Relaxed structures from a DFT study of Th at the coherent interface of Ir(111) with Ru(0001)

They can include metastable forms and reference structures, such as a clean host or a free molecule. Learned potentials proposed many of the starting structures, and made any amorphous part.

A periodic cell (Ir71Ru48Th), relaxed in r2SCAN with the first 24 atoms held:
120
Lattice="8.1561 4.7089 0 -8.1561 4.7089 0 0 0 21.8295" pbc="T T T"
Ru -1.365 2.355 18.34
Ru 1.353 2.355 18.34
Ru 4.072 2.355 18.34
Ru -5.443 4.709 18.34
Ru -2.725 4.709 18.34
Ru -0.006 4.709 18.34
Ru 2.713 4.709 18.34
Ru 5.431 4.709 18.34
Ru 8.15 4.709 18.34
Ru -1.365 7.064 18.34
Ru 1.353 7.064 18.34
Ru 4.072 7.064 18.34
Ir -0.006 1.57 20.512
Ir 2.712 1.57 20.512
Ir -4.084 3.924 20.512
Ir -1.365 3.924 20.512
Ir 1.353 3.924 20.512
Ir 4.072 3.924 20.512
Ir 6.791 3.924 20.512
Ir -2.725 6.279 20.512
Ir -0.006 6.279 20.512
Ir 2.713 6.279 20.512
Ir 5.431 6.279 20.512
Ir 1.353 8.633 20.512
Ir 1.352 0.786 0.923
Ir -2.724 3.14 0.925
Ir -0.005 3.14 0.916
Ir 2.714 3.14 0.923
Ir 5.432 3.138 0.923
Ir -4.083 5.495 0.916
Ir -1.364 5.494 0.916
Ir 1.357 5.496 0.923
Ir 4.073 5.495 0.916
Ir 6.793 5.494 0.916
Ir -0.005 7.849 0.923
Ir 2.714 7.849 0.916
Ir -1.361 2.354 3.125
Ir 1.352 2.361 3.135
Ir 4.072 2.35 3.135
Ir -5.467 4.724 3.096
Ir -2.723 4.714 3.125
Ir 0.021 4.725 3.096
Ir 2.72 4.712 3.135
Ir 5.433 4.681 3.096
Ir 8.146 4.711 3.135
Ir -1.36 7.06 3.135
Ir 1.36 7.069 3.135
Ir 4.071 7.063 3.126
Ir 2.706 1.574 5.347
Ir -4.121 3.947 5.288
Ir -1.327 3.946 5.289
Ir 1.361 3.929 5.347
Ir 4.073 3.915 5.348
Ir 5.433 6.236 5.288
Ir 0.002 6.283 5.347
Ir -1.366 8.625 5.347
Ir 1.346 8.638 5.348
Ir -0.011 1.573 5.36
Ir -2.725 6.273 5.36
Ir 2.719 6.282 5.361
Ir 1.355 0.785 7.579
Th -2.725 3.139 7.623
Ir 0.068 3.137 7.576
Ir 2.712 3.141 7.584
Ir 5.432 3.141 7.579
Ir 4.033 5.432 7.577
Ir 6.831 5.432 7.576
Ir 1.352 5.493 7.578
Ir -4.118 5.56 7.576
Ir -1.331 5.559 7.576
Ir -0.005 7.847 7.584
Ir 2.639 7.846 7.577
Ir 1.365 2.352 9.847
Ir 4.071 2.365 9.847
Ir -5.435 4.706 9.838
Ir -0.012 4.706 9.837
Ir 2.705 4.703 9.847
Ir 5.433 4.718 9.838
Ir -1.362 7.075 9.847
Ir 1.344 7.06 9.847
Ir 0.002 9.412 9.847
Ir -1.309 2.323 9.933
Ir -2.724 4.774 9.933
Ir 4.017 7.032 9.934
Ru 2.716 1.568 12.018
Ru -4.098 3.93 12.038
Ru -1.356 3.93 12.038
Ru 1.346 3.918 12.018
Ru 4.067 3.929 12.017
Ru 6.79 3.929 12.018
Ru -0.015 6.276 12.018
Ru 5.429 6.264 12.038
Ru 1.354 8.627 12.017
Ru 0.013 1.556 12.05
Ru -2.727 6.302 12.05
Ru 2.688 6.265 12.051
Ru -1.366 2.353 14.134
Ru 1.357 2.354 14.127
Ru 4.069 2.359 14.127
Ru -5.446 4.709 14.13
Ru -2.727 4.71 14.133
Ru -0.006 4.71 14.129
Ru 2.708 4.703 14.127
Ru 5.43 4.707 14.13
Ru -1.364 7.068 14.127
Ru 1.346 7.063 14.127
Ru 4.069 7.062 14.133
Ru -0.004 9.413 14.127
Ru -0.006 1.569 16.241
Ru 2.711 1.57 16.241
Ru -4.086 3.924 16.241
Ru -1.366 3.924 16.241
Ru 1.352 3.923 16.24
Ru 4.069 3.923 16.24
Ru 6.789 3.923 16.241
Ru -2.726 6.279 16.241
Ru -0.008 6.278 16.24
Ru 2.71 6.277 16.241
Ru 5.43 6.277 16.242
Ru 1.351 8.632 16.24

A periodic cell (Ir71Ru48Th), relaxed in r2SCAN with the first 24 atoms held:
120
Lattice="8.1561 4.7089 0 -8.1561 4.7089 0 0 0 21.8295" pbc="T T T"
Ru -1.365 2.355 18.34
Ru 1.353 2.355 18.34
Ru 4.072 2.355 18.34
Ru -5.443 4.709 18.34
Ru -2.725 4.709 18.34
Ru -0.006 4.709 18.34
Ru 2.713 4.709 18.34
Ru 5.431 4.709 18.34
Ru 8.15 4.709 18.34
Ru -1.365 7.064 18.34
Ru 1.353 7.064 18.34
Ru 4.072 7.064 18.34
Ir -0.006 1.57 20.512
Ir 2.712 1.57 20.512
Ir -4.084 3.924 20.512
Ir -1.365 3.924 20.512
Ir 1.353 3.924 20.512
Ir 4.072 3.924 20.512
Ir 6.791 3.924 20.512
Ir -2.725 6.279 20.512
Ir -0.006 6.279 20.512
Ir 2.713 6.279 20.512
Ir 5.431 6.279 20.512
Ir 1.353 8.633 20.512
Ir 1.356 0.785 0.923
Ir -2.724 3.14 0.92
Ir -0.004 3.141 0.922
Ir 2.716 3.141 0.919
Ir 5.433 3.138 0.92
Ir -4.084 5.496 0.92
Ir -1.364 5.496 0.922
Ir 1.357 5.496 0.919
Ir 4.072 5.494 0.923
Ir 6.792 5.494 0.92
Ir -0.004 7.847 0.92
Ir 2.713 7.85 0.92
Ir -0.004 0.001 3.123
Ir -4.081 2.356 3.123
Ir -1.363 2.356 3.131
Ir 1.355 2.356 3.123
Ir 4.075 2.355 3.13
Ir -5.443 4.71 3.131
Ir -2.722 4.71 3.123
Ir -0.004 4.709 3.123
Ir 2.717 4.711 3.13
Ir 5.434 4.711 3.123
Ir -1.364 7.063 3.131
Ir 1.356 7.065 3.13
Ir -0.003 1.569 5.335
Ir 2.71 1.574 5.345
Ir -4.105 3.936 5.31
Ir -1.364 3.927 5.335
Ir 1.376 3.937 5.309
Ir 4.077 3.925 5.345
Ir -2.725 6.274 5.345
Ir -0.003 6.274 5.345
Ir 2.717 6.282 5.345
Ir 5.43 6.278 5.336
Ir -1.365 8.608 5.31
Ir 1.349 8.634 5.345
Ir -2.756 3.158 7.506
Ir 0.027 3.158 7.504
Ir 6.792 5.457 7.506
Ir 1.348 0.789 7.565
Ir 2.72 3.143 7.554
Ir -4.089 5.497 7.553
Ir -1.365 5.486 7.565
Ir 1.361 5.497 7.554
Ir 4.081 5.498 7.564
Ir -2.724 7.84 7.554
Ir -0.006 7.842 7.553
Ir 2.707 7.852 7.554
Ir 1.438 2.354 9.807
Ir 4.073 2.355 9.832
Ir 5.39 4.637 9.807
Ir -5.442 4.709 9.826
Ir 2.713 4.709 9.825
Ir -2.768 4.783 9.807
Ir 0.036 4.782 9.807
Ir -1.364 7.064 9.826
Ir 1.354 7.063 9.832
Ir 3.99 7.063 9.807
Ir 0.037 9.343 9.807
Th -1.364 2.355 9.881
Ru 2.715 1.566 12.011
Ru -4.071 3.913 11.999
Ru 1.336 3.914 11.999
Ru 4.066 3.92 12.01
Ru 6.788 3.941 11.999
Ru -2.728 6.281 12.011
Ru -0.008 6.281 12.011
Ru 2.706 6.275 12.01
Ru 1.354 8.629 12.011
Ru 0.054 1.53 12.095
Ru -1.369 3.995 12.095
Ru 5.368 6.242 12.095
Ru -4.102 2.369 14.139
Ru -1.366 2.354 14.127
Ru 1.369 2.37 14.138
Ru 4.072 2.354 14.119
Ru -5.44 4.705 14.122
Ru -2.749 4.715 14.139
Ru 0.016 4.714 14.138
Ru 2.707 4.705 14.121
Ru 5.435 4.686 14.138
Ru -1.367 7.068 14.122
Ru 1.353 7.064 14.119
Ru -0.013 9.394 14.139
Ru -0.006 1.568 16.237
Ru -4.087 3.924 16.241
Ru -1.367 3.925 16.237
Ru 1.353 3.924 16.241
Ru 4.066 3.921 16.242
Ru 6.789 3.921 16.242
Ru -5.44 6.276 16.242
Ru -2.727 6.283 16.241
Ru -0.006 6.283 16.241
Ru 2.707 6.276 16.243
Ru 5.429 6.277 16.238
Ru 1.356 8.629 16.241

A slab (Ir71Ru48Th), relaxed in r2SCAN with the first 24 atoms held:
120
Lattice="8.1561 4.7089 0 -8.1561 4.7089 0 0 0 32.53" pbc="T T F"
Ru -1.365 2.354 12.793
Ru 1.354 2.354 12.793
Ru 4.073 2.354 12.793
Ru -5.443 4.709 12.793
Ru -2.724 4.709 12.793
Ru -0.005 4.709 12.793
Ru 2.713 4.709 12.793
Ru 5.432 4.709 12.793
Ru 8.151 4.709 12.793
Ru -1.365 7.063 12.793
Ru 1.354 7.063 12.793
Ru 4.073 7.063 12.793
Ir -0.005 1.57 14.965
Ir 2.713 1.569 14.965
Ir -4.083 3.924 14.965
Ir -1.365 3.924 14.965
Ir 1.354 3.924 14.965
Ir 4.073 3.924 14.965
Ir 6.791 3.924 14.965
Ir -2.724 6.278 14.965
Ir -0.005 6.278 14.965
Ir 2.713 6.278 14.965
Ir 5.432 6.278 14.965
Ir 1.354 8.633 14.965
Ru -0.007 1.569 6.504
Ru 2.712 1.569 6.504
Ru -4.084 3.924 6.504
Ru -1.366 3.923 6.504
Ru 1.353 3.924 6.504
Ru 4.072 3.923 6.504
Ru 6.79 3.923 6.504
Ru -2.725 6.278 6.504
Ru -0.006 6.278 6.504
Ru 2.712 6.278 6.504
Ru 5.431 6.278 6.504
Ru 1.353 8.633 6.504
Ru -1.365 2.354 8.546
Ru 1.353 2.354 8.545
Ru 4.072 2.354 8.545
Ru -5.443 4.708 8.545
Ru -2.724 4.708 8.545
Ru -0.006 4.708 8.545
Ru 2.713 4.708 8.545
Ru 5.432 4.709 8.545
Ru 8.15 4.709 8.545
Ru -1.365 7.063 8.545
Ru 1.353 7.063 8.545
Ru 4.072 7.063 8.545
Ru -0.008 1.568 10.676
Ru 2.711 1.568 10.676
Ru -4.086 3.922 10.676
Ru -1.367 3.923 10.677
Ru 1.352 3.922 10.676
Ru 4.071 3.923 10.676
Ru 6.789 3.923 10.676
Ru -2.726 6.277 10.676
Ru -0.008 6.277 10.676
Ru 2.711 6.277 10.676
Ru 5.429 6.277 10.676
Ru 1.351 8.632 10.676
Ir -1.363 0.787 17.212
Ir 1.357 0.784 17.216
Ir -2.721 3.139 17.212
Ir -0.006 3.139 17.212
Ir 2.714 3.14 17.213
Ir 5.434 3.141 17.213
Ir -4.081 5.493 17.213
Ir -1.363 5.496 17.216
Ir 1.355 5.493 17.213
Ir 4.073 5.493 17.217
Ir 2.716 7.849 17.213
Ir -0.005 7.85 17.213
Ir -0.003 0.004 19.43
Ir -4.078 2.355 19.43
Ir -1.362 2.356 19.439
Ir 1.354 2.355 19.429
Ir 4.075 2.355 19.422
Ir -5.436 4.707 19.435
Ir -2.719 4.709 19.43
Ir -0.005 4.709 19.429
Ir 2.712 4.708 19.436
Ir 5.435 4.713 19.43
Ir -1.362 7.069 19.435
Ir 1.356 7.065 19.422
Ir -4.085 3.928 21.645
Ir 1.361 3.928 21.645
Ir -1.362 8.629 21.645
Ir -2.717 1.573 21.668
Ir -0.008 1.573 21.669
Ir 2.71 1.578 21.651
Ir -1.362 3.92 21.669
Ir 4.086 3.926 21.651
Ir -2.725 6.27 21.651
Ir 0.001 6.271 21.651
Ir 2.722 6.288 21.651
Ir 1.347 8.636 21.651
Ir -5.442 3.155 23.844
Ir 2.717 3.154 23.843
Ir -4.093 5.489 23.844
Ir 1.369 5.489 23.843
Ir -2.71 7.841 23.844
Ir -0.013 7.841 23.844
Ir -1.362 0.804 23.915
Ir 1.337 0.798 23.869
Ir -2.705 3.131 23.915
Ir -0.017 3.132 23.914
Ir -1.362 5.471 23.869
Ir 4.096 5.506 23.87
Ir 1.411 2.325 26.033
Ir 4.077 2.356 26.05
Ir -8.103 4.679 26.032
Ir -5.425 4.702 26.026
Ir 2.702 4.702 26.027
Ir 5.381 4.679 26.033
Ir -2.72 4.773 26.032
Ir -0.002 4.772 26.033
Ir 4.022 7.033 26.033
Ir -1.362 7.081 26.026
Ir 1.358 7.065 26.05
Th -1.359 2.357 26.95

A slab (Ir71Ru48Th), relaxed in r2SCAN with the first 24 atoms held:
120
Lattice="8.1561 4.7089 0 -8.1561 4.7089 0 0 0 32.53" pbc="T T F"
Ru -1.365 2.354 12.793
Ru 1.354 2.354 12.793
Ru 4.073 2.354 12.793
Ru -5.443 4.709 12.793
Ru -2.724 4.709 12.793
Ru -0.005 4.709 12.793
Ru 2.713 4.709 12.793
Ru 5.432 4.709 12.793
Ru 8.151 4.709 12.793
Ru -1.365 7.063 12.793
Ru 1.354 7.063 12.793
Ru 4.073 7.063 12.793
Ir -0.005 1.57 14.965
Ir 2.713 1.569 14.965
Ir -4.083 3.924 14.965
Ir -1.365 3.924 14.965
Ir 1.354 3.924 14.965
Ir 4.073 3.924 14.965
Ir 6.791 3.924 14.965
Ir -2.724 6.278 14.965
Ir -0.005 6.278 14.965
Ir 2.713 6.278 14.965
Ir 5.432 6.278 14.965
Ir 1.354 8.633 14.965
Ru -0.006 1.569 6.505
Ru 2.712 1.569 6.504
Ru -4.084 3.923 6.504
Ru -1.367 3.923 6.504
Ru 1.353 3.923 6.504
Ru 4.071 3.923 6.505
Ru 6.79 3.923 6.504
Ru -2.725 6.278 6.505
Ru -0.006 6.278 6.504
Ru 2.712 6.278 6.505
Ru 5.431 6.279 6.504
Ru 1.352 8.632 6.505
Ru -1.366 2.354 8.546
Ru 1.353 2.354 8.545
Ru 4.072 2.354 8.545
Ru -5.443 4.708 8.546
Ru -2.725 4.708 8.546
Ru -0.006 4.708 8.546
Ru 2.713 4.708 8.545
Ru 5.431 4.708 8.546
Ru 8.15 4.708 8.545
Ru -1.365 7.063 8.545
Ru 1.353 7.063 8.545
Ru 4.072 7.063 8.546
Ru -0.008 1.568 10.676
Ru 2.711 1.568 10.676
Ru -4.086 3.922 10.676
Ru -1.367 3.922 10.676
Ru 1.352 3.923 10.676
Ru 4.07 3.922 10.676
Ru 6.789 3.922 10.676
Ru -2.727 6.277 10.676
Ru -0.008 6.277 10.676
Ru 2.711 6.277 10.676
Ru 5.429 6.277 10.676
Ru 1.351 8.632 10.676
Ir -1.363 0.787 17.207
Ir 1.357 0.784 17.223
Ir -5.44 3.14 17.207
Ir -2.722 3.14 17.228
Ir -0.004 3.14 17.207
Ir 2.715 3.14 17.211
Ir 5.434 3.142 17.223
Ir -4.081 5.493 17.207
Ir -1.363 5.494 17.207
Ir 1.355 5.494 17.224
Ir 4.075 5.496 17.208
Ir -0.003 7.849 17.211
Ir -4.081 2.355 19.436
Ir -1.359 2.355 19.435
Ir 1.359 2.359 19.435
Ir 4.074 2.355 19.435
Ir -5.453 4.717 19.412
Ir -2.72 4.713 19.435
Ir 0.01 4.718 19.413
Ir 2.719 4.709 19.436
Ir 5.435 4.695 19.412
Ir 8.152 4.709 19.435
Ir -1.358 7.064 19.435
Ir 1.357 7.067 19.436
Ir -4.088 3.931 21.645
Ir -1.354 3.93 21.647
Ir 5.436 6.27 21.645
Ir -0.014 1.578 21.665
Ir 2.711 1.572 21.664
Ir -6.804 3.931 21.664
Ir 1.361 3.931 21.664
Ir 4.078 3.919 21.664
Ir -2.721 6.266 21.665
Ir 0.005 6.281 21.664
Ir 2.728 6.287 21.667
Ir -1.364 8.629 21.664
Ir 1.354 0.79 23.895
Ir 0.064 3.14 23.852
Ir 2.717 3.141 23.901
Ir 4.042 5.439 23.851
Ir 6.831 5.44 23.851
Ir 1.363 5.498 23.896
Ir -4.11 5.554 23.852
Ir -1.329 5.553 23.852
Ir -2.719 7.845 23.895
Ir -0.001 7.849 23.901
Ir 2.652 7.849 23.851
Th -2.72 3.14 24.246
Ir 1.369 2.352 26.065
Ir 4.076 2.37 26.064
Ir -8.146 4.704 26.064
Ir -5.387 4.681 26.071
Ir -0.052 4.682 26.074
Ir 2.708 4.704 26.067
Ir 5.436 4.77 26.071
Ir -1.359 7.077 26.065
Ir 1.347 7.061 26.067
Ir -1.254 2.293 26.417
Ir -2.722 4.835 26.416
Ir 3.971 7.005 26.421

A slab (Ir72Ru48Th), relaxed in r2SCAN with the first 24 atoms held:
121
Lattice="8.1561 4.7089 0 -8.1561 4.7089 0 0 0 32.53" pbc="T T F"
Ru -1.365 2.354 12.793
Ru 1.354 2.354 12.793
Ru 4.073 2.354 12.793
Ru -5.443 4.709 12.793
Ru -2.724 4.709 12.793
Ru -0.005 4.709 12.793
Ru 2.713 4.709 12.793
Ru 5.432 4.709 12.793
Ru 8.151 4.709 12.793
Ru -1.365 7.063 12.793
Ru 1.354 7.063 12.793
Ru 4.073 7.063 12.793
Ir -0.005 1.57 14.965
Ir 2.713 1.569 14.965
Ir -4.083 3.924 14.965
Ir -1.365 3.924 14.965
Ir 1.354 3.924 14.965
Ir 4.073 3.924 14.965
Ir 6.791 3.924 14.965
Ir -2.724 6.278 14.965
Ir -0.005 6.278 14.965
Ir 2.713 6.278 14.965
Ir 5.432 6.278 14.965
Ir 1.354 8.633 14.965
Th 5.427 4.706 4.386
Ru -2.726 1.653 6.445
Ru 3.998 3.881 6.447
Ru -1.293 8.589 6.445
Ru 0.002 1.573 6.493
Ru 2.7 1.577 6.498
Ru -4.073 3.927 6.497
Ru -1.38 3.927 6.498
Ru 1.354 3.909 6.498
Ru -2.726 6.267 6.492
Ru 0.003 6.285 6.497
Ru 2.702 6.283 6.492
Ru 1.349 8.618 6.498
Ru 1.361 2.358 8.547
Ru -5.444 4.708 8.544
Ru -2.726 4.699 8.546
Ru -0.006 4.708 8.544
Ru 1.345 7.066 8.546
Ru -0.005 0.013 8.561
Ru -1.353 2.348 8.561
Ru 2.709 4.723 8.56
Ru 5.431 4.708 8.563
Ru -4.073 7.053 8.56
Ru -1.377 7.053 8.56
Ru 4.058 7.057 8.56
Ru -0.009 1.568 10.682
Ru 2.711 1.565 10.675
Ru -4.089 3.923 10.675
Ru -1.365 3.923 10.675
Ru 1.349 3.924 10.675
Ru 4.069 3.922 10.671
Ru 6.79 3.921 10.672
Ru -2.726 6.278 10.682
Ru -0.009 6.274 10.675
Ru 2.712 6.276 10.682
Ru 5.429 6.278 10.671
Ru 1.354 8.633 10.675
Ir -1.363 0.788 17.214
Ir 1.355 0.787 17.214
Ir -5.441 3.142 17.214
Ir -2.723 3.143 17.214
Ir -0.004 3.142 17.214
Ir 2.714 3.142 17.215
Ir 5.433 3.142 17.214
Ir -4.083 5.497 17.214
Ir -1.363 5.497 17.214
Ir 1.355 5.496 17.214
Ir 4.074 5.497 17.214
Ir -0.003 7.85 17.214
Ir -0.003 0.005 19.43
Ir -4.081 2.36 19.43
Ir -1.362 2.36 19.43
Ir 1.356 2.359 19.432
Ir 4.075 2.359 19.43
Ir -5.441 4.714 19.43
Ir -2.722 4.714 19.432
Ir -0.003 4.714 19.43
Ir 2.715 4.714 19.43
Ir 5.434 4.714 19.43
Ir -1.363 7.068 19.43
Ir 1.356 7.069 19.432
Ir -2.723 1.575 21.657
Ir -0.004 1.575 21.657
Ir 2.715 1.576 21.657
Ir -6.801 3.93 21.657
Ir -4.082 3.93 21.657
Ir -1.363 3.93 21.657
Ir 1.355 3.93 21.657
Ir 4.074 3.93 21.657
Ir 6.792 3.93 21.658
Ir -2.723 6.285 21.657
Ir -0.004 6.285 21.657
Ir 2.715 6.284 21.657
Ir -1.363 0.792 23.865
Ir 1.356 0.792 23.865
Ir -5.441 3.146 23.865
Ir -2.723 3.146 23.865
Ir -0.004 3.146 23.865
Ir 2.715 3.146 23.865
Ir 5.434 3.146 23.865
Ir -4.082 5.501 23.865
Ir -1.363 5.501 23.865
Ir 1.355 5.501 23.865
Ir 4.074 5.501 23.865
Ir -0.004 7.855 23.866
Ir -0.004 0.008 26.035
Ir -4.082 2.362 26.035
Ir -1.363 2.362 26.035
Ir 1.355 2.362 26.036
Ir 4.074 2.362 26.035
Ir -5.441 4.716 26.035
Ir -2.723 4.716 26.036
Ir -0.004 4.716 26.035
Ir 2.715 4.716 26.036
Ir 5.434 4.716 26.036
Ir -1.363 7.071 26.035
Ir 1.356 7.071 26.036

A slab (Ir72Ru48Th), relaxed in r2SCAN with the first 24 atoms held:
121
Lattice="8.1561 4.7089 0 -8.1561 4.7089 0 0 0 32.53" pbc="T T F"
Ru -1.365 2.354 12.793
Ru 1.354 2.354 12.793
Ru 4.073 2.354 12.793
Ru -5.443 4.709 12.793
Ru -2.724 4.709 12.793
Ru -0.005 4.709 12.793
Ru 2.713 4.709 12.793
Ru 5.432 4.709 12.793
Ru 8.151 4.709 12.793
Ru -1.365 7.063 12.793
Ru 1.354 7.063 12.793
Ru 4.073 7.063 12.793
Ir -0.005 1.57 14.965
Ir 2.713 1.569 14.965
Ir -4.083 3.924 14.965
Ir -1.365 3.924 14.965
Ir 1.354 3.924 14.965
Ir 4.073 3.924 14.965
Ir 6.791 3.924 14.965
Ir -2.724 6.278 14.965
Ir -0.005 6.278 14.965
Ir 2.713 6.278 14.965
Ir 5.432 6.278 14.965
Ir 1.354 8.633 14.965
Th 1.349 0.782 4.388
Ru -2.731 1.579 6.498
Ru -0.069 1.605 6.455
Ru 2.773 1.605 6.457
Ru -4.081 3.923 6.475
Ru -1.378 3.923 6.497
Ru 1.354 3.927 6.475
Ru 4.083 3.922 6.498
Ru 6.787 3.922 6.474
Ru -2.721 6.289 6.498
Ru -0.001 6.268 6.498
Ru 2.706 6.268 6.497
Ru 1.352 8.56 6.455
Ru -2.733 4.715 8.535
Ru -0.008 4.698 8.535
Ru 2.714 4.699 8.535
Ru 5.439 4.715 8.535
Ru -1.356 7.067 8.535
Ru 4.062 7.066 8.535
Ru -1.379 2.362 8.586
Ru 1.353 2.359 8.563
Ru 4.085 2.362 8.588
Ru -5.44 4.706 8.563
Ru 8.145 4.706 8.563
Ru 1.353 7.048 8.586
Ru -0.005 1.567 10.673
Ru 2.708 1.567 10.673
Ru -4.087 3.924 10.678
Ru -1.369 3.93 10.674
Ru 1.352 3.921 10.678
Ru 4.073 3.93 10.674
Ru 6.79 3.924 10.678
Ru -2.719 6.276 10.674
Ru -0.013 6.272 10.674
Ru 2.716 6.272 10.674
Ru 5.422 6.275 10.674
Ru 1.352 8.634 10.673
Ir 1.355 0.785 17.216
Ir -2.722 3.139 17.215
Ir -0.004 3.14 17.216
Ir 2.714 3.14 17.216
Ir 5.433 3.139 17.215
Ir -4.082 5.494 17.216
Ir -1.363 5.494 17.216
Ir 1.355 5.495 17.215
Ir 4.074 5.494 17.216
Ir 6.793 5.494 17.216
Ir -0.004 7.849 17.216
Ir 2.715 7.849 17.215
Ir -4.081 2.355 19.433
Ir -1.363 2.356 19.432
Ir 1.356 2.356 19.433
Ir 4.075 2.356 19.432
Ir -5.44 4.71 19.433
Ir -2.722 4.71 19.433
Ir -0.003 4.71 19.433
Ir 2.716 4.71 19.433
Ir 5.434 4.71 19.433
Ir 8.153 4.71 19.433
Ir -1.362 7.064 19.433
Ir 1.356 7.064 19.432
Ir -0.003 1.57 21.66
Ir 2.715 1.57 21.66
Ir -4.082 3.925 21.661
Ir -1.363 3.924 21.66
Ir 1.356 3.924 21.661
Ir 4.074 3.925 21.66
Ir 6.793 3.925 21.661
Ir -2.723 6.279 21.66
Ir -0.004 6.279 21.66
Ir 2.715 6.279 21.66
Ir 5.434 6.279 21.66
Ir 1.356 8.634 21.66
Ir 1.356 0.785 23.869
Ir -2.722 3.14 23.868
Ir -0.004 3.14 23.869
Ir 2.716 3.14 23.869
Ir 5.434 3.14 23.868
Ir -4.081 5.494 23.869
Ir -1.363 5.494 23.868
Ir 1.356 5.494 23.868
Ir 4.075 5.494 23.868
Ir 6.793 5.494 23.869
Ir -0.003 7.849 23.869
Ir 2.715 7.849 23.869
Ir -1.363 2.355 26.039
Ir 1.356 2.355 26.039
Ir 4.075 2.355 26.039
Ir -5.441 4.709 26.039
Ir -2.722 4.709 26.039
Ir -0.003 4.71 26.039
Ir 2.715 4.71 26.039
Ir 5.434 4.71 26.039
Ir 8.153 4.709 26.039
Ir -1.363 7.064 26.039
Ir 1.356 7.064 26.039
Ir 4.075 7.064 26.039

A slab (Ir72Ru48Th), relaxed in r2SCAN with the first 24 atoms held:
121
Lattice="8.1561 4.7089 0 -8.1561 4.7089 0 0 0 32.53" pbc="T T F"
Ru -1.365 2.354 12.793
Ru 1.354 2.354 12.793
Ru 4.073 2.354 12.793
Ru -5.443 4.709 12.793
Ru -2.724 4.709 12.793
Ru -0.005 4.709 12.793
Ru 2.713 4.709 12.793
Ru 5.432 4.709 12.793
Ru 8.151 4.709 12.793
Ru -1.365 7.063 12.793
Ru 1.354 7.063 12.793
Ru 4.073 7.063 12.793
Ir -0.005 1.57 14.965
Ir 2.713 1.569 14.965
Ir -4.083 3.924 14.965
Ir -1.365 3.924 14.965
Ir 1.354 3.924 14.965
Ir 4.073 3.924 14.965
Ir 6.791 3.924 14.965
Ir -2.724 6.278 14.965
Ir -0.005 6.278 14.965
Ir 2.713 6.278 14.965
Ir 5.432 6.278 14.965
Ir 1.354 8.633 14.965
Ru -0.006 1.569 6.504
Ru 2.713 1.569 6.504
Ru -4.084 3.924 6.504
Ru -1.365 3.924 6.504
Ru 1.353 3.924 6.504
Ru 4.072 3.924 6.504
Ru 6.79 3.924 6.504
Ru -2.725 6.278 6.504
Ru -0.006 6.278 6.504
Ru 2.712 6.278 6.504
Ru 5.431 6.278 6.504
Ru 1.354 8.633 6.504
Ru -1.365 2.354 8.545
Ru 1.354 2.354 8.545
Ru 4.072 2.354 8.545
Ru -5.443 4.709 8.545
Ru -2.724 4.708 8.545
Ru -0.006 4.709 8.545
Ru 2.713 4.708 8.545
Ru 5.432 4.709 8.545
Ru 8.15 4.709 8.545
Ru -1.365 7.063 8.545
Ru 1.354 7.063 8.545
Ru 4.073 7.063 8.545
Ru -0.008 1.568 10.676
Ru 2.711 1.568 10.676
Ru -4.086 3.923 10.676
Ru -1.367 3.923 10.676
Ru 1.352 3.923 10.676
Ru 4.071 3.923 10.676
Ru 6.789 3.923 10.676
Ru -2.726 6.277 10.676
Ru -0.008 6.277 10.676
Ru 2.711 6.277 10.676
Ru 5.43 6.277 10.676
Ru 1.352 8.632 10.676
Ir -1.362 0.786 17.216
Ir 1.356 0.786 17.215
Ir -2.723 3.14 17.213
Ir -0.004 3.14 17.216
Ir 2.716 3.141 17.213
Ir 5.434 3.14 17.213
Ir -4.081 5.495 17.214
Ir -1.363 5.495 17.213
Ir 1.356 5.495 17.214
Ir 4.074 5.495 17.213
Ir -0.004 7.849 17.213
Ir 2.715 7.849 17.213
Ir -0.002 0.005 19.429
Ir -4.079 2.355 19.431
Ir -1.359 2.355 19.429
Ir 1.354 2.355 19.428
Ir 4.074 2.355 19.431
Ir -5.436 4.708 19.433
Ir -2.719 4.71 19.431
Ir -0.002 4.715 19.433
Ir 2.714 4.71 19.431
Ir 5.431 4.709 19.433
Ir -1.362 7.067 19.431
Ir 1.357 7.068 19.431
Ir -4.093 3.933 21.643
Ir 4.088 3.933 21.643
Ir -0.003 6.265 21.643
Ir -2.723 1.574 21.656
Ir -0.003 1.571 21.666
Ir 2.717 1.573 21.656
Ir -1.364 3.925 21.657
Ir 1.359 3.925 21.656
Ir 6.796 3.923 21.656
Ir -2.721 6.28 21.661
Ir 2.716 6.28 21.661
Ir 1.355 8.633 21.657
Ir -2.738 3.151 23.824
Ir 2.733 3.151 23.823
Ir -0.002 7.83 23.824
Ir -1.352 0.792 23.87
Ir 1.348 0.792 23.871
Ir -5.444 3.148 23.877
Ir -0.002 3.13 23.87
Ir 5.44 3.147 23.878
Ir -4.089 5.497 23.877
Ir -1.358 5.489 23.877
Ir 1.354 5.488 23.877
Ir 4.083 5.497 23.878
Ir -4.081 2.366 26.034
Ir 4.076 2.366 26.035
Ir -2.729 4.708 26.034
Ir 2.725 4.706 26.035
Ir -1.353 7.06 26.034
Ir 1.35 7.061 26.034
Ir -1.411 2.384 26.132
Ir 1.406 2.384 26.131
Ir -5.424 4.701 26.061
Ir -0.003 4.729 26.062
Ir 5.419 4.701 26.061
Ir -0.003 9.363 26.132
Th 0 1.577 28.227
